Relaxed structures from a DFT study of these cases:
- an O vacancy with added S near the interface of amorphous Al2O3 on amorphous InGaZnO4
- an O vacancy near the interface of amorphous Al2O3 on amorphous InGaZnO4

They can include metastable forms and reference structures, such as a clean host or a free molecule. Learned potentials proposed many of the starting structures, and made any amorphous part.

A periodic cell (Al52Ga20In20O157SZn20, charge +2), relaxed in HSE06:
270
Lattice="11 0 0 0 11 0 0 0 25.6374" pbc="T T T"
Ga 8.322 3.712 0.241
O 7.564 9.473 0.229
O 0.286 9.922 0.255
In 2.571 3.911 0.417
Zn 6.921 0.251 0.649
O 5.699 7.203 0.637
Zn 3.564 0.555 0.669
Ga 5.782 5.322 0.932
O 8.995 5.311 0.979
In 3.572 7.528 1.045
In 9.404 9.092 1.026
O 5.916 3.259 1.136
In 10.954 6.148 1.103
O 1.398 7.706 1.12
O 3.905 5.304 1.353
O 3.142 2.256 1.64
O 9.076 2.668 1.594
Zn 10.983 2.911 1.6
O 3.345 9.836 1.596
O 0.425 0.993 1.729
Zn 1.466 9.62 1.853
O 0.893 4.506 2.179
O 5.88 0.403 2.341
O 9.618 7.544 2.513
O 8.827 10.597 2.46
Ga 5.863 2.213 2.582
O 6.371 5.529 2.796
Zn 8.453 5.768 2.797
O 4.173 7.638 3.036
Ga 10.399 0.294 3.061
Zn 4.429 4.793 3.218
Ga 2.904 2.057 3.428
Zn 8.894 2.845 3.49
O 0.415 9.739 3.532
In 4.235 9.855 3.484
O 1.008 6.76 3.803
O 7.166 2.169 3.914
O 4.651 2.862 3.887
Ga 1.195 4.9 3.976
In 6.028 7.278 4.046
Ga 10.684 8.013 3.971
O 2.969 0.404 4.131
O 9.412 4.587 4.094
O 6.078 9.301 4.131
In 7.351 10.893 4.051
O 1.662 3.001 4.351
Zn 2.837 7.169 4.37
O 10.107 1.433 4.488
O 3.083 5.204 4.508
O 7.77 6.826 5.092
O 2.958 8.938 5.142
Zn 1.64 10.335 5.085
Ga 5.859 2.429 5.451
O 8.642 10.015 5.466
Zn 0.173 2.775 5.653
O 6.365 0.707 5.816
O 4.87 7.04 5.809
O 10.464 8.004 5.771
O 0.732 4.8 5.882
In 8.485 4.995 5.853
O 6.664 4 6.116
In 2.72 3.978 6.258
In 9.706 0.435 6.458
O 4.313 2.494 6.649
In 8.531 8.188 6.566
Zn 5.454 5.544 6.715
Zn 0.285 6.49 6.69
O 0.646 10.622 6.705
O 9.69 2.545 7.027
In 3.803 8.364 6.966
O 1.562 2.396 7.147
Zn 3.046 1.115 7.446
O 9.389 6.087 7.375
O 4.107 10.427 7.462
O 1.711 7.646 7.556
In 6.308 10.789 7.649
O 3.899 4.835 7.701
O 6.966 8.734 7.827
Ga 0.744 9.239 7.907
O 8.395 0.302 8.128
Ga 4.921 3.333 8.297
O 6.193 1.932 8.536
In 8.195 2.407 8.59
S 6.613 5.116 8.663
O 10.069 8.95 8.66
In 0.3 2.85 8.775
O 4.248 8.253 9.048
Zn 8.927 5.493 9.178
O 1.9 9.56 9.381
Ga 3.847 10.132 9.388
O 10.926 0.945 9.497
O 3.267 1.009 9.459
Zn 2.209 7.457 9.531
O 9.509 3.695 9.582
In 6.318 8.189 9.748
O 5.887 5.963 9.847
O 5.73 10.383 9.802
O 1.72 3.72 9.949
In 9.307 10.817 9.977
O 4.592 3.375 10.134
Ga 10.017 7.866 10.204
Zn 1.521 0.231 10.273
O 0.396 6.692 10.274
O 8.327 7.057 10.267
Zn 6.061 1.293 10.472
O 8.081 1.446 10.592
Ga 2.978 2.615 10.847
Ga 4.448 5.052 10.947
O 3.136 6.435 10.861
O 9.798 9.342 11.331
In 1.266 5.138 11.532
O 2.059 1.304 11.736
O 3.399 9.405 11.839
In 9.136 2.757 11.853
O 5.882 8.456 11.942
Zn 7.473 6.246 12.024
O 3.183 4.089 12.145
Ga 4.183 7.53 12.063
O 5.239 1.244 12.197
O 10.85 3.758 12.268
O 5.322 5.949 12.343
O 8.012 4.467 12.366
Zn 5.017 10.352 12.426
O 10.114 1.075 12.843
Ga 0.93 1.249 13.136
Ga 9.793 8.889 13.132
O 8.271 7.74 13.205
O 0.555 8.247 13.346
Ga 2.287 9.164 13.363
O 0.922 5.516 13.627
O 3.189 7.435 13.57
Ga 5.944 1.994 13.691
Zn 4.212 4.721 13.675
O 7.804 2.173 13.774
Ga 6.678 8.425 13.791
O 1.488 10.731 13.995
O 5.853 3.773 14.058
Al 0.073 4.029 14.06
Al 7.713 4.06 14.069
O 6.244 10.188 14.063
O 1.07 2.597 14.304
Al 0.744 6.951 14.559
O 9.489 9.898 14.605
In 9.288 1.016 14.828
O 9.438 3.915 14.815
O 7.431 5.586 15.029
O 3.165 9.292 15.136
O 5.757 7.628 15.25
O 5.302 1.433 15.372
O 4.11 5.74 15.38
O 10.231 7.188 15.448
Al 3.628 7.555 15.38
Al 1.972 10.438 15.734
Al 6.167 10.922 15.683
O 3.091 3.454 15.8
O 1.959 6.822 15.792
Al 5.82 5.742 15.868
Al 8.691 6.449 15.973
Al 9.885 8.908 16.026
Al 1.404 2.552 16.075
O 0.662 4.291 16.095
Al 2.419 5.088 16.119
O 7.807 0.312 16.225
O 2.242 1.034 16.317
O 10.524 1.906 16.382
Al 4.606 2.779 16.407
O 8.258 8.184 16.377
O 0.478 9.631 16.404
Al 9.819 3.594 16.65
O 5.747 4.124 16.777
O 5.559 9.74 16.815
Al 6.575 8.227 16.957
O 8.078 2.823 17.209
O 8.931 5.163 17.181
O 3.947 7.681 17.304
O 6.629 6.406 17.397
Al 7.289 4.341 17.613
O 2.725 10.179 17.684
Al 7.901 1.172 17.772
Al 4.195 9.324 17.846
O 4.29 1.958 17.922
O 2.517 5.228 17.877
Al 2.631 1.081 18.148
O 1.527 2.603 18.057
Al 0.977 9.585 18.125
Al 2.733 6.892 18.354
O 10.312 3.523 18.489
O 6.488 0.559 18.645
O 1.383 7.959 18.614
O 10.205 9.101 18.613
O 9.338 0.833 18.737
Al 10.895 1.817 18.683
Al 1.151 4.324 18.652
O 6.783 8.519 18.728
O 0.878 0.228 18.838
O 0.119 5.759 18.911
Al 9.461 5.057 19.224
Al 7.221 6.799 19.155
O 7.479 4.742 19.325
Al 10.694 7.448 19.314
O 8.951 6.832 19.36
Al 5.116 1.527 19.462
O 4.566 9.362 19.625
Al 9.488 10.33 19.661
Al 6.394 9.989 19.79
O 3.347 0.897 19.88
O 3.49 6.751 19.947
O 1.903 4.257 20.343
O 5.983 2.817 20.444
O 5.974 6.405 20.361
O 0.465 1.938 20.46
O 8 10.219 20.511
Al 0.984 0.217 20.727
Al 4.865 7.782 20.731
Al 6.168 4.634 20.764
O 5.575 0.369 20.879
O 9.792 4.704 20.95
O 2.07 9.773 20.852
Al 3.763 10.48 20.939
O 0.103 7.484 21.039
Al 2.972 5.492 21.055
O 10.447 10.408 21.093
Al 1.333 3.017 21.475
O 6.215 8.805 21.457
O 4.399 4.595 21.642
Al 6.605 1.673 21.786
Al 0.078 5.781 21.818
Al 1.673 8.181 21.768
O 3.629 8.265 21.996
O 1.849 6.3 22.148
Al 7.613 9.634 22.126
O 8.268 2.342 22.217
O 7.208 4.858 22.272
Al 8.878 4.176 22.369
O 1.012 0.485 22.54
O 2.715 2.464 22.503
O 0.486 4.001 22.63
O 3.877 10.942 22.751
Al 4.168 3.374 22.894
Al 10.625 10.251 22.868
O 7.026 0.124 23.012
O 9.077 9.087 22.983
O 5.619 2.385 23.113
O 9.818 5.929 23.112
Al 2.484 0.861 23.301
O 0.786 8.877 23.28
Al 6.607 5.79 23.647
O 5.057 6.482 23.63
Al 4.159 7.942 23.618
Al 9.306 7.469 23.74
Al 5.369 10.858 23.709
Al 8.693 1.684 23.821
O 10.009 0.531 24.186
O 9.336 3.514 24.165
O 7.601 7.183 24.17
O 5.367 9.156 24.239
Al 0.104 3.951 24.303
O 4.096 3.504 24.667
O 2.845 8.052 24.767
O 2.16 0.56 24.967
Al 5.733 2.637 24.989
O 6.727 4.627 25.028
Al 1.054 8.417 25.006
O 7.518 1.964 25.146
O 5.207 0.823 25.213
O 1.033 5.139 25.204
O 10.281 7.682 25.219
Al 6.56 8.23 25.16
O 0.608 2.599 25.333
Al 0.452 0.754 25.49

A periodic cell (Al52Ga20In20O157SZn20, charge +2), relaxed in HSE06:
270
Lattice="11 0 0 0 11 0 0 0 25.6374" pbc="T T T"
O 7.546 9.451 0.219
O 0.266 9.892 0.239
Ga 8.306 3.698 0.262
In 2.55 3.881 0.43
Zn 6.909 0.227 0.646
O 5.678 7.173 0.636
Zn 3.55 0.517 0.672
Ga 5.767 5.295 0.953
O 8.966 5.28 1.049
In 3.556 7.488 1.046
In 9.385 9.065 1.011
O 5.879 3.207 1.136
In 10.926 6.117 1.116
O 1.38 7.676 1.115
O 3.884 5.273 1.357
O 3.096 2.206 1.646
O 9.066 2.618 1.581
Zn 10.964 2.877 1.597
O 3.331 9.791 1.597
O 0.404 0.957 1.72
Zn 1.45 9.598 1.827
O 0.895 4.458 2.16
O 5.829 0.32 2.342
O 9.591 7.534 2.5
O 8.789 10.566 2.45
Ga 5.81 2.143 2.569
O 6.332 5.471 2.808
Zn 8.44 5.763 2.895
Ga 10.359 0.275 3.042
O 4.178 7.592 3.042
Zn 4.42 4.731 3.225
Ga 2.844 2.006 3.436
Zn 8.824 2.822 3.467
O 0.379 9.712 3.492
In 4.235 9.807 3.48
O 0.958 6.715 3.741
O 7.124 2.099 3.873
O 4.598 2.799 3.861
Ga 10.66 7.987 3.944
Ga 1.158 4.859 3.958
In 7.314 10.838 4.045
O 2.935 0.348 4.141
O 9.446 4.508 4.117
In 5.987 7.18 4.124
O 6.044 9.227 4.231
Zn 2.784 7.105 4.298
O 1.602 2.958 4.372
O 10.091 1.401 4.482
O 3.051 5.157 4.492
O 7.83 6.715 4.99
Zn 1.585 10.223 5.015
O 2.921 8.845 5.101
Ga 5.761 2.376 5.449
O 8.627 10.003 5.479
Zn 0.004 2.904 5.65
O 6.378 0.691 5.803
O 10.505 8.071 5.752
O 0.733 4.846 5.872
In 8.464 4.816 5.903
O 4.886 6.859 5.908
O 6.541 3.964 6.024
In 2.661 3.893 6.221
In 9.679 0.492 6.401
O 4.123 2.29 6.519
In 8.513 8.112 6.471
Zn 0.283 6.534 6.669
O 0.734 10.707 6.701
O 9.312 2.801 6.78
Zn 5.315 5.295 6.857
In 3.832 8.301 6.901
Zn 2.743 0.921 7.125
O 1.33 2.44 7.148
O 9.376 6.145 7.304
O 4.111 10.37 7.297
O 1.71 7.688 7.585
In 6.376 10.786 7.614
O 3.812 4.49 7.826
O 7.047 8.757 7.827
Ga 0.794 9.302 7.91
O 8.469 0.432 8.107
Ga 4.444 2.785 8.441
O 6.106 1.873 8.536
In 8.091 2.536 8.546
S 6.661 5.076 8.681
O 10.157 9.09 8.733
In 0.354 2.999 8.892
O 4.279 8.261 8.988
O 3.328 1.196 9.11
Zn 8.899 5.589 9.11
Ga 3.905 10.19 9.175
O 2.018 9.714 9.328
O 9.524 3.773 9.514
Zn 2.284 7.537 9.536
O 10.995 1.079 9.558
In 6.333 8.197 9.728
O 5.712 10.404 9.742
O 5.944 5.963 9.861
In 9.387 10.917 9.967
O 1.758 3.866 10.06
Zn 1.671 0.415 10.162
Ga 10.045 7.964 10.239
O 4.58 3.354 10.282
O 0.47 6.848 10.336
O 8.374 7.122 10.271
Zn 6.108 1.283 10.499
O 8.102 1.522 10.556
Ga 4.517 5.114 10.925
O 3.205 6.493 10.851
Ga 2.953 2.847 11.103
O 9.789 9.429 11.369
In 1.261 5.31 11.603
O 2.172 1.347 11.73
In 9.165 2.803 11.842
O 5.907 8.504 11.929
O 3.395 9.399 11.905
Zn 7.524 6.286 12.021
Ga 4.214 7.574 12.084
O 5.273 1.24 12.215
O 10.895 3.79 12.25
O 3.165 4.277 12.271
O 5.386 5.998 12.345
O 8.058 4.508 12.378
Zn 4.991 10.366 12.461
O 10.149 1.111 12.823
Ga 0.964 1.254 13.112
O 8.293 7.771 13.223
Ga 9.8 8.939 13.157
O 0.549 8.261 13.405
Ga 2.283 9.141 13.391
O 3.217 7.4 13.59
Ga 5.97 2.014 13.699
Zn 4.31 4.847 13.697
O 0.846 5.571 13.669
O 7.828 2.189 13.758
Ga 6.692 8.443 13.797
O 1.513 10.749 13.983
O 5.889 3.796 14.059
Al 0.083 4.033 14.056
Al 7.742 4.085 14.074
O 6.244 10.198 14.079
O 1.103 2.609 14.285
Al 0.711 6.979 14.642
O 9.504 9.932 14.641
In 9.303 1.044 14.823
O 9.456 3.9 14.818
O 7.456 5.604 15.047
O 3.155 9.284 15.147
O 5.761 7.64 15.256
O 5.319 1.454 15.376
O 4.134 5.749 15.435
Al 3.643 7.557 15.398
O 10.225 7.221 15.548
Al 1.979 10.455 15.728
Al 6.174 10.937 15.693
O 3.102 3.458 15.821
O 1.975 6.821 15.819
Al 5.848 5.751 15.894
Al 8.671 6.485 16.035
Al 1.421 2.556 16.069
O 0.677 4.29 16.1
Al 2.436 5.086 16.138
Al 9.873 8.952 16.089
O 7.814 0.324 16.225
O 2.264 1.044 16.316
O 10.546 1.909 16.374
Al 4.618 2.788 16.418
O 8.234 8.231 16.388
O 0.494 9.655 16.403
Al 9.839 3.596 16.653
O 5.768 4.127 16.789
O 5.551 9.761 16.825
Al 6.559 8.247 16.967
O 8.098 2.815 17.215
O 8.938 5.156 17.195
O 3.961 7.691 17.323
O 6.657 6.424 17.4
Al 7.307 4.321 17.628
O 2.733 10.191 17.691
Al 7.908 1.168 17.777
O 4.304 1.963 17.929
O 2.526 5.226 17.895
Al 4.197 9.335 17.864
O 1.534 2.599 18.065
Al 0.992 9.592 18.119
Al 2.644 1.089 18.151
Al 2.736 6.895 18.359
O 10.322 3.519 18.491
O 1.385 7.966 18.612
O 10.195 9.099 18.569
O 6.496 0.56 18.653
O 9.346 0.826 18.737
Al 10.903 1.812 18.69
Al 1.154 4.32 18.657
O 6.77 8.522 18.74
O 0.879 0.224 18.845
O 0.12 5.759 18.9
Al 9.463 5.058 19.22
Al 7.22 6.803 19.165
O 7.48 4.743 19.333
Al 10.698 7.446 19.3
O 8.952 6.838 19.352
Al 5.124 1.529 19.468
O 4.561 9.364 19.639
Al 9.488 10.317 19.652
Al 6.391 9.99 19.802
O 3.353 0.903 19.881
O 3.484 6.748 19.956
O 1.889 4.253 20.353
O 5.97 6.402 20.365
O 0.458 1.926 20.467
O 5.989 2.816 20.451
O 8.003 10.209 20.514
Al 0.978 0.205 20.731
Al 4.86 7.778 20.741
Al 6.165 4.63 20.773
O 5.577 0.369 20.884
O 9.788 4.7 20.942
O 2.075 9.77 20.855
Al 3.761 10.487 20.94
O 0.106 7.478 21.026
Al 2.965 5.485 21.061
O 10.449 10.377 21.084
Al 1.32 3.01 21.481
O 6.21 8.803 21.462
O 4.39 4.582 21.643
Al 6.603 1.67 21.798
Al 0.07 5.776 21.812
Al 1.672 8.173 21.768
O 3.62 8.245 22.004
Al 7.609 9.628 22.13
O 8.268 2.336 22.227
O 1.838 6.287 22.154
O 7.203 4.847 22.281
Al 8.882 4.178 22.374
O 1 0.468 22.543
O 2.7 2.452 22.508
O 0.458 3.984 22.633
O 3.87 10.935 22.749
Al 4.155 3.363 22.9
Al 10.617 10.231 22.866
O 7.014 0.11 23.015
O 9.069 9.071 22.983
O 5.61 2.381 23.118
O 9.796 5.919 23.094
Al 2.473 0.846 23.305
O 0.777 8.856 23.277
O 5.046 6.455 23.63
Al 4.145 7.912 23.624
Al 6.596 5.763 23.664
Al 9.286 7.452 23.738
Al 5.359 10.831 23.71
Al 8.687 1.68 23.833
O 9.998 0.515 24.183
O 9.323 3.509 24.184
O 7.588 7.161 24.177
O 5.349 9.13 24.24
Al 0.096 3.925 24.311
O 4.074 3.479 24.673
O 2.829 8.018 24.767
O 2.149 0.524 24.966
Al 5.715 2.611 24.994
O 6.714 4.605 25.05
Al 1.038 8.379 25
O 7.501 1.942 25.149
O 5.192 0.795 25.213
O 1.009 5.119 25.209
O 10.265 7.649 25.214
Al 6.54 8.204 25.164
O 0.604 2.569 25.328
Al 0.439 0.726 25.482

A periodic cell (Al52Ga20In20O157SZn20, charge +1, net moment 1 μB), relaxed in HSE06:
270
Lattice="11 0 0 0 11 0 0 0 25.6374" pbc="T T T"
Ga 8.305 3.706 0.228
O 7.532 9.447 0.218
O 0.265 9.903 0.247
In 2.551 3.904 0.482
Zn 3.524 0.484 0.646
O 5.632 7.154 0.606
Zn 6.925 0.232 0.677
O 9.015 5.31 0.896
Ga 5.723 5.275 1.005
In 9.383 9.094 0.999
O 5.824 3.199 1.136
In 10.963 6.123 1.111
In 3.555 7.487 1.097
O 1.389 7.695 1.125
O 3.876 5.256 1.493
O 2.991 2.15 1.584
O 9.003 2.666 1.604
Zn 10.908 2.901 1.592
O 3.327 9.766 1.615
O 0.347 0.971 1.729
Zn 1.43 9.621 1.853
O 0.912 4.454 2.143
O 5.844 0.31 2.369
O 8.74 10.599 2.445
O 9.567 7.559 2.452
Ga 5.743 2.133 2.56
Zn 8.395 5.809 2.693
O 6.392 5.55 2.796
Ga 10.301 0.314 3.069
O 4.205 7.569 3.118
Ga 2.713 1.974 3.373
Zn 8.778 2.887 3.516
Zn 4.474 4.733 3.456
O 0.324 9.728 3.495
In 4.227 9.8 3.507
O 0.895 6.719 3.678
O 4.441 2.683 3.782
O 7.04 2.208 3.888
O 9.504 4.631 3.855
Ga 10.594 7.996 3.934
Ga 1.008 4.855 3.989
O 2.842 0.316 4.095
In 7.301 10.873 4.089
O 1.549 2.997 4.348
Zn 2.695 7.136 4.258
In 6.032 7.174 4.271
O 6.027 9.255 4.303
O 10.03 1.462 4.489
O 2.907 5.21 4.606
O 7.986 6.935 4.988
Zn 1.543 10.184 5.026
O 2.905 8.834 5.125
Ga 5.683 2.414 5.399
O 5.44 4.308 5.371
O 8.708 10.066 5.456
O 10.557 8.091 5.749
O 6.434 0.78 5.843
Zn 0.241 2.81 5.759
O 0.312 4.949 5.848
In 9.093 5.274 5.754
O 5.032 6.932 6.112
In 3.042 3.987 6.275
In 9.749 0.482 6.47
O 4.203 2.245 6.625
In 8.579 8.268 6.568
S 7.268 4.057 6.81
Zn 0.359 6.661 6.842
O 0.84 10.769 6.756
In 3.868 8.368 6.919
Zn 2.757 0.965 7.164
O 9.904 2.468 7.154
O 1.629 2.694 7.21
O 4.134 10.406 7.339
Zn 5.549 5.581 7.36
O 9.396 6.426 7.533
O 1.754 7.763 7.655
In 6.35 10.845 7.66
O 7.03 8.83 7.816
O 4.039 4.509 8.034
Ga 0.867 9.393 8.011
O 8.444 0.357 8.155
In 8.165 2.452 8.553
Ga 4.458 2.72 8.589
O 6.125 1.877 8.712
In 0.264 3.077 8.829
O 10.2 9.127 8.752
O 4.273 8.301 9.016
O 3.37 1.183 9.141
Zn 8.435 5.595 9.073
O 6.18 6.007 9.242
Ga 3.926 10.208 9.245
O 2.034 9.797 9.419
O 9.332 3.895 9.533
O 0.007 1.156 9.608
Zn 2.324 7.586 9.616
In 6.36 8.159 9.687
O 5.734 10.377 9.8
In 9.449 10.911 10.013
O 1.65 3.947 10.054
Zn 1.722 0.571 10.18
Ga 10.049 7.941 10.233
O 8.362 7.151 10.303
O 4.548 3.449 10.396
Ga 4.837 5.288 10.361
O 0.552 6.949 10.436
Zn 6.184 1.206 10.589
O 8.155 1.484 10.596
O 3.368 6.428 10.718
Ga 2.885 3.086 11.21
O 9.812 9.402 11.393
In 1.155 5.33 11.661
O 2.221 1.476 11.752
In 9.175 2.787 11.853
O 3.427 9.351 11.856
O 5.534 5.931 12.02
Ga 4.289 7.511 11.988
O 5.947 8.489 11.966
Zn 7.622 6.301 12.051
O 5.288 1.205 12.253
O 10.925 3.686 12.288
O 8.143 4.522 12.422
O 2.843 4.326 12.533
Zn 5.011 10.325 12.464
O 10.157 1.059 12.842
Ga 0.983 1.272 13.088
Ga 9.838 8.974 13.198
O 8.345 7.776 13.273
Ga 2.321 9.091 13.342
Zn 4.382 4.928 13.444
O 3.318 7.336 13.51
O 0.577 8.277 13.47
Ga 5.956 2.039 13.706
O 0.541 5.63 13.677
O 7.816 2.179 13.761
Ga 6.726 8.442 13.805
O 1.591 10.747 13.909
O 5.893 3.84 14.025
Al 0.061 3.998 14.094
Al 7.764 4.066 14.084
O 6.266 10.186 14.094
O 1.027 2.543 14.356
Al 0.648 6.988 14.705
O 9.522 9.935 14.704
In 9.326 1.055 14.839
O 9.443 3.793 14.871
O 7.493 5.586 15.054
O 3.158 9.224 15.105
O 5.762 7.603 15.235
Al 3.681 7.502 15.335
O 5.331 1.452 15.379
O 4.158 5.694 15.361
O 2.011 6.77 15.747
O 10.23 7.242 15.695
Al 1.995 10.437 15.652
Al 6.192 10.932 15.694
Al 5.854 5.685 15.843
O 3.095 3.408 15.851
Al 1.432 2.529 16.102
O 0.685 4.272 16.109
Al 2.479 5.051 16.102
Al 8.653 6.499 16.088
O 7.821 0.336 16.237
Al 9.865 8.974 16.195
O 2.269 1 16.315
Al 4.615 2.761 16.423
O 8.193 8.244 16.389
O 0.538 9.65 16.372
O 10.552 1.873 16.484
Al 9.835 3.571 16.686
O 5.772 4.093 16.78
O 5.55 9.746 16.81
Al 6.521 8.209 16.948
O 8.939 5.138 17.215
O 8.094 2.807 17.267
O 3.978 7.663 17.304
O 6.666 6.38 17.377
Al 7.296 4.318 17.637
O 2.768 10.171 17.706
Al 7.9 1.156 17.796
O 4.313 1.932 17.933
O 2.535 5.216 17.87
Al 4.217 9.305 17.864
Al 2.656 1.056 18.146
O 1.556 2.576 18.066
Al 1.037 9.585 18.075
Al 2.747 6.879 18.342
O 10.338 3.511 18.507
O 10.175 9.087 18.465
Al 10.899 1.783 18.631
Al 1.16 4.305 18.632
O 1.386 7.953 18.58
O 6.491 0.529 18.663
O 9.336 0.802 18.749
O 6.729 8.483 18.729
O 0.878 0.195 18.825
O 0.127 5.748 18.889
Al 9.468 5.051 19.206
Al 7.209 6.775 19.159
O 7.466 4.745 19.342
O 8.95 6.838 19.323
Al 10.703 7.434 19.261
Al 5.121 1.506 19.475
O 4.558 9.346 19.647
Al 9.488 10.281 19.623
Al 6.386 9.961 19.801
O 3.351 0.887 19.888
O 3.473 6.74 19.95
O 1.883 4.239 20.337
O 0.454 1.905 20.438
O 5.959 6.387 20.369
O 5.977 2.803 20.453
O 8.008 10.151 20.495
Al 0.972 0.19 20.705
Al 4.853 7.763 20.749
Al 6.151 4.62 20.785
O 2.073 9.757 20.846
O 5.577 0.351 20.89
O 9.769 4.707 20.934
Al 3.757 10.47 20.944
O 0.103 7.479 20.992
Al 2.951 5.472 21.051
O 10.455 10.331 21.052
Al 1.302 2.994 21.46
O 6.204 8.787 21.466
O 4.373 4.568 21.641
Al 6.584 1.662 21.803
Al 0.056 5.778 21.797
Al 1.666 8.166 21.757
O 3.611 8.237 22.008
O 1.822 6.281 22.138
Al 7.605 9.612 22.126
O 8.25 2.321 22.213
O 7.192 4.835 22.293
Al 8.872 4.166 22.366
O 0.981 0.46 22.517
O 2.68 2.446 22.504
O 0.442 3.974 22.614
Al 10.612 10.217 22.847
O 3.86 10.929 22.752
Al 4.13 3.361 22.911
O 7.009 0.099 23.012
O 9.066 9.057 22.977
O 5.585 2.37 23.124
O 9.797 5.923 23.089
Al 2.451 0.836 23.29
O 0.784 8.856 23.268
O 5.041 6.447 23.596
Al 4.136 7.9 23.631
Al 6.587 5.753 23.681
Al 5.352 10.827 23.716
Al 8.672 1.667 23.821
Al 9.283 7.443 23.752
O 9.979 0.497 24.167
O 9.311 3.5 24.15
O 7.581 7.154 24.189
O 5.342 9.124 24.237
Al 0.092 3.925 24.3
O 4.056 3.494 24.681
O 2.832 8.007 24.783
O 2.117 0.511 24.947
Al 5.694 2.611 25.002
Al 1.046 8.392 25.001
O 7.489 1.939 25.141
O 6.688 4.6 25.071
O 5.183 0.785 25.224
O 1.033 5.111 25.19
O 10.283 7.666 25.204
Al 6.525 8.198 25.17
O 0.541 2.562 25.323
Al 0.415 0.736 25.486
